Relaxed surfaces of BaNiO3 (P63/mmc)

Miller indices refer to the conventional cell with roughly a = 5.6 Å, c = 4.8 Å. A slab's termination, or an adsorbate's site, needn't be the most stable one. Unless it was free, the lattice is the bulk crystal's, which may come from another functional.

A (10-11) slab (6 Ba, 6 Ni and 18 O atoms), relaxed in r2SCAN with the first 10 atoms held:
30
Lattice="5.6497 0 0 2.8249 6.8396 0 0 0 24.9852" pbc="T T F"
O 4.068 5.491 11.319
O 7.231 5.491 11.319
Ni 0 0 11.672
O 1.243 1.348 12.025
O 4.407 1.348 12.025
Ba 2.825 3.671 13.097
O 5.65 3.532 13.233
Ni 5.65 1.67 13.381
O 2.825 6.648 13.53
Ba 5.65 6.508 13.666
O 2.108 1.995 7.569
O 3.541 1.995 7.569
Ni 2.825 3.553 8.201
O 4.071 4.818 8.633
O 7.228 4.818 8.633
Ba 2.825 0.064 9.351
O 5.65 0.193 9.849
O 2.825 3.256 10.024
Ni 2.825 5.172 9.951
Ba 5.65 3.114 10.171
O 1.253 1.956 14.759
O 4.397 1.956 14.759
Ni 5.65 3.36 15.137
O 4.3 4.654 15.517
O 6.999 4.654 15.517
Ba 2.825 6.804 16.171
Ba 2.825 2.651 16.742
Ni 5.65 5.047 16.833
O 5.65 6.828 16.831
O 5.65 3.181 17.017

A (30-31) slab (14 Ba, 14 Ni and 42 O atoms), relaxed in r2SCAN with the first 29 atoms held:
70
Lattice="5.6497 0 0 2.8249 15.1495 0 0 0 27.3765" pbc="T T F"
O 5.65 0.667 11.574
O 1.243 3.16 11.666
O 4.407 3.16 11.666
Ba 2.825 0.604 11.759
Ni 5.65 6.785 12.145
Ba 2.825 12.965 12.531
O 4.407 10.409 12.623
O 6.893 10.409 12.623
O 5.65 12.902 12.716
Ni 5.65 9.046 12.916
O 5.65 5.19 13.117
O 4.407 7.684 13.21
O 6.893 7.684 13.21
Ba 2.825 5.127 13.302
Ni 5.65 11.308 13.688
Ba 5.65 2.339 14.074
O 4.407 14.932 14.167
O 6.893 14.932 14.167
O 2.825 2.276 14.259
Ni 5.65 13.569 14.46
O 5.65 9.713 14.661
Ba 2.825 9.65 14.846
O 4.407 12.207 14.753
O 6.893 12.207 14.753
Ni 2.825 0.681 15.232
Ba 5.65 6.862 15.618
O 1.582 4.305 15.71
O 4.068 4.305 15.71
O 2.825 6.799 15.803
O 2.732 14.363 8.115
Ba 5.66 14.624 8.088
O 6.754 12.265 8.177
Ni 2.53 12.771 9.106
O 1.263 1.321 9.531
O 4.396 1.336 9.54
O 5.654 3.845 9.638
Ba 2.83 3.921 9.672
Ni 2.839 15.11 9.807
O 2.742 11.215 10.009
O 4.053 13.68 10.064
O 7.203 13.811 10.191
Ba 5.577 11.382 10.303
Ni 5.652 2.245 10.572
O 1.261 5.883 11.096
O 4.391 5.881 11.096
Ba 2.796 8.593 11.115
O 5.644 8.414 11.182
Ni 5.651 4.532 11.353
Ni 2.825 2.935 16.02
O 5.65 14.202 16.19
O 1.56 1.592 16.281
O 4.09 1.592 16.281
Ba 2.825 14.339 16.393
Ni 2.825 5.213 16.8
Ba 5.651 11.344 17.096
O 4.088 8.88 17.243
O 7.214 8.881 17.243
O 2.827 11.504 17.417
Ni 2.826 7.484 17.548
Ba 5.65 3.537 17.733
O 2.825 3.624 17.735
O 1.568 6.143 17.834
O 4.083 6.143 17.833
Ni 2.827 9.766 18.324
O 2.817 13.667 18.992
Ni 2.826 12.019 19.151
O 2.827 8.195 19.251
Ba 5.651 8.213 19.313
O 4.038 10.654 19.382
O 7.266 10.654 19.383
